Relaxed surfaces of Ga2Zn2S5 (P1)

Miller indices refer to the conventional cell with roughly a = 6.4 Å, b = 5.3 Å, c = 17.9 Å, alpha = 81.5°, beta = 86.1°, gamma = 65.8°. A slab's termination, or an adsorbate's site, needn't be the most stable one. Unless it was free, the lattice is the bulk crystal's, which may come from another functional.

A (001) slab (6 Ga, 15 S and 6 Zn atoms), relaxed in r2SCAN with the first 13 atoms held:
27
Lattice="5.3304 0 0 2.6644 5.9143 0 0 0 30.5846" pbc="T T F"
S 6.702 5.447 11.655
Zn 2.637 1.279 12.143
S 3.976 3.1 12.859
Ga 2.6 4.846 13.391
S 1.276 0.691 14.051
Zn 5.212 2.458 14.707
S 6.678 4.245 15.298
Zn 2.59 0.156 15.919
S 3.997 1.861 16.547
Ga 2.751 3.639 17.113
S 3.904 5.48 17.672
S 6.64 3.013 18.794
Zn 5.321 4.854 19.369
S 6.667 3.14 6.875
S 3.957 0.776 7.872
Ga 5.64 4.759 7.909
Ga 2.614 2.419 8.564
S 3.908 4.297 9.296
S 1.319 1.814 10.41
Zn 5.393 3.631 10.91
S 4.009 0.75 20.008
Ga 2.572 2.41 20.58
S 3.877 4.275 21.224
Ga 5.139 0.208 21.937
S 1.323 1.88 22.434
Zn 5.634 3.917 22.687
S 6.722 5.509 23.736

A (001) slab (6 Ga, 15 S and 6 Zn atoms), relaxed in r2SCAN with the first 13 atoms held:
27
Lattice="5.3304 0 0 2.6644 5.9143 0 0 0 31.0511" pbc="T T F"
Zn 5.25 0.02 11.234
S 1.326 1.724 11.862
Ga 5.411 3.502 12.427
S 6.564 5.344 12.987
S 3.969 2.876 14.109
Zn 2.65 4.717 14.684
S 1.311 0.618 15.324
Ga 5.221 2.307 15.93
S 6.579 4.123 16.534
Ga 2.551 0.032 17.167
S 3.968 1.736 17.729
Zn 2.657 3.555 18.453
S 3.954 5.395 18.929
S 4.002 5.2 6.954
Zn 5.669 0.967 7.953
S 1.36 2.972 8.112
Ga 5.278 4.646 8.625
S 3.903 0.545 9.401
Zn 2.529 2.383 9.997
S 4.02 4.12 10.628
S 6.545 2.979 20.146
Ga 5.354 4.875 20.714
S 3.987 0.678 21.238
Ga 2.601 2.306 21.888
S 3.869 4.258 22.398
Zn 5.35 3.024 23.382
S 1.706 1.881 23.91

A (101) slab (12 Ga, 30 S and 12 Zn atoms), relaxed in r2SCAN with the first 19 atoms held:
54
Lattice="5.3304 0 0 -0.0061 18.754 0 0 0 23.3953" pbc="T T F"
Ga 0 0.036 10.666
S 3.896 1.869 10.732
S 3.914 5.637 10.708
Zn 5.316 7.58 10.704
S 3.936 13.179 10.732
Zn 5.297 15.176 10.703
S 3.937 16.974 10.668
Zn 5.323 3.637 10.76
S 3.899 9.388 10.777
Zn 5.25 11.238 10.799
S 1.236 0.078 12.633
Ga 2.551 5.597 12.638
S 1.311 7.531 12.628
S 1.326 11.165 12.614
Zn 2.542 13.1 12.615
Zn 2.725 17.07 12.597
Ga 2.687 1.849 12.701
S 1.289 3.751 12.657
S 1.305 15.056 12.657
S 4.249 17.028 6.296
S 4.242 1.886 6.361
S 3.89 9.414 6.856
S 3.917 5.581 6.987
S 3.9 13.301 6.978
Ga 5.073 0.025 7.276
Ga 4.919 3.667 7.39
Zn 4.886 11.295 7.377
Zn 5.055 15.299 7.375
Ga 2.542 5.656 8.729
S 1.293 7.553 8.769
Ga 2.828 9.28 8.756
Ga 2.572 13.248 8.802
S 1.273 0.108 8.852
S 1.326 3.692 8.854
S 1.349 11.271 8.893
S 1.408 15.156 8.909
S 4.022 9.341 14.347
S 3.978 5.516 14.435
Ga 5.273 7.388 14.455
Ga 0.042 11.175 14.45
S 4.035 13.114 14.507
Ga 5.308 15.16 14.537
S 4.055 16.991 14.52
S 3.853 1.844 14.583
Zn 2.323 9.243 15.809
Zn 2.324 5.344 16.026
Zn 2.266 13.156 15.965
Zn 2.406 17.11 16.058
Ga 2.279 1.835 16.153
S 1.185 7.386 16.369
S 1.238 11.184 16.406
S 1.213 15.061 16.446
S 1.484 0.022 17.095
S 1.489 3.655 17.092

A (110) slab (18 Ga, 45 S and 18 Zn atoms), relaxed in r2SCAN with the first 38 atoms held:
81
Lattice="6.4874 0 0 -0.973 18.0148 0 0 0 29.3704" pbc="T T F"
S 0.193 16.09 11.216
S 3.383 2.952 11.545
Zn 3.367 13.337 11.585
S 5.583 7.845 11.783
Zn 2.289 4.902 12.144
S 1.17 12.682 12.128
S 3.481 17.458 12.438
Zn 4.429 9.67 12.572
S 0.106 4.328 12.775
S 2.208 9.161 13.094
Zn 3.313 1.248 13.323
S 4.512 14.077 13.439
Zn 5.566 6.313 13.485
S 1.115 0.797 13.728
Ga 1.175 11.09 13.741
S 3.316 5.774 14.113
Ga 3.441 16.027 14.228
S 5.539 10.574 14.42
Zn 0.082 2.643 14.507
S 1.242 15.454 14.645
Ga 2.187 7.713 14.883
Ga 4.495 12.522 15.046
S 4.402 2.237 15.128
S 0.054 7.21 15.362
Ga 0.081 17.306 15.447
S 2.272 11.963 15.622
Ga 3.35 4.077 15.752
S 4.49 16.762 16.029
S 1.193 3.624 16.358
Zn 1.176 14.009 16.398
S 3.392 8.517 16.596
S 5.467 13.354 16.941
Zn 0.099 5.574 16.957
S 2.264 0.115 17.251
Zn 2.239 10.342 17.385
S 4.403 5 17.588
S 0.018 9.833 17.907
Zn 1.123 1.919 18.136
S 1.175 7.106 6.81
S -0.786 16.714 7.562
Zn 0.238 8.684 7.944
S 4.403 8.513 8.26
S 0.028 13.338 8.426
Zn 5.604 0.176 8.74
Zn 0.999 6.05 8.713
S 3.357 0.039 8.917
S 5.393 5.127 9.206
Ga -0.732 15.339 9.288
Ga 3.4 10.115 9.38
S 1.216 10.044 9.522
S 0.138 2 9.7
S 3.481 14.732 9.824
Zn 2.296 1.609 10.024
Ga 4.385 6.96 10.063
Ga 0.268 12.084 10.138
S 2.236 6.538 10.574
Ga 2.281 16.501 10.63
Ga 5.527 3.547 10.865
S 4.518 11.32 10.877
Zn 3.314 6.983 18.288
S 2.285 14.713 18.276
S 5.386 1.55 18.431
Ga 5.406 11.786 18.615
S 1.12 6.363 18.928
Ga 1.273 16.646 18.988
Ga -0.247 8.101 19.23
S 3.274 11.252 19.218
Zn 4.354 3.335 19.454
Ga 4.16 17.809 19.715
S -0.827 16.187 19.801
S 2.16 2.911 19.96
Ga 2.173 13.199 20.003
S 4.328 7.853 20.241
S 0.005 12.507 20.479
S 2.31 17.499 20.783
Ga 1.128 4.687 20.875
Zn 5.028 14.264 20.863
S 5.463 4.152 21.309
Zn 4.079 5.895 21.501
S 3.124 13.857 21.861
S 2.07 5.917 22.41
